Relaxed structures from a DFT study of gaseous AlOCl; name: chlorooxoaluminium

They can include metastable forms and fragments. An ion may have rearranged or come apart. Learned potentials proposed many of the starting structures.

The neutral form of AlOCl (1 Al, 1 Cl and 1 O atoms, singlet), relaxed in ωB97X-D3(BJ):
3
pbc="F F F"
Al -0.087 -0.126 -0.022
O -0.989 -1.418 -0.239
Cl 1.076 1.544 0.26

The cation of AlOCl (1 Al, 1 Cl and 1 O atoms, charge +1, doublet), relaxed in ωB97X-D3(BJ):
3
pbc="F F F"
Al 0.046 0.033 0.077
O 0.875 0.635 1.438
Cl -0.921 -0.668 -1.515

The anion of AlOCl (1 Al, 1 Cl and 1 O atoms, charge -1, doublet), relaxed in ωB97X-D3(BJ):
3
pbc="F F F"
Al -0.413 0.153 -0.406
O -0.876 -1.389 -0.128
Cl 1.289 1.235 0.534
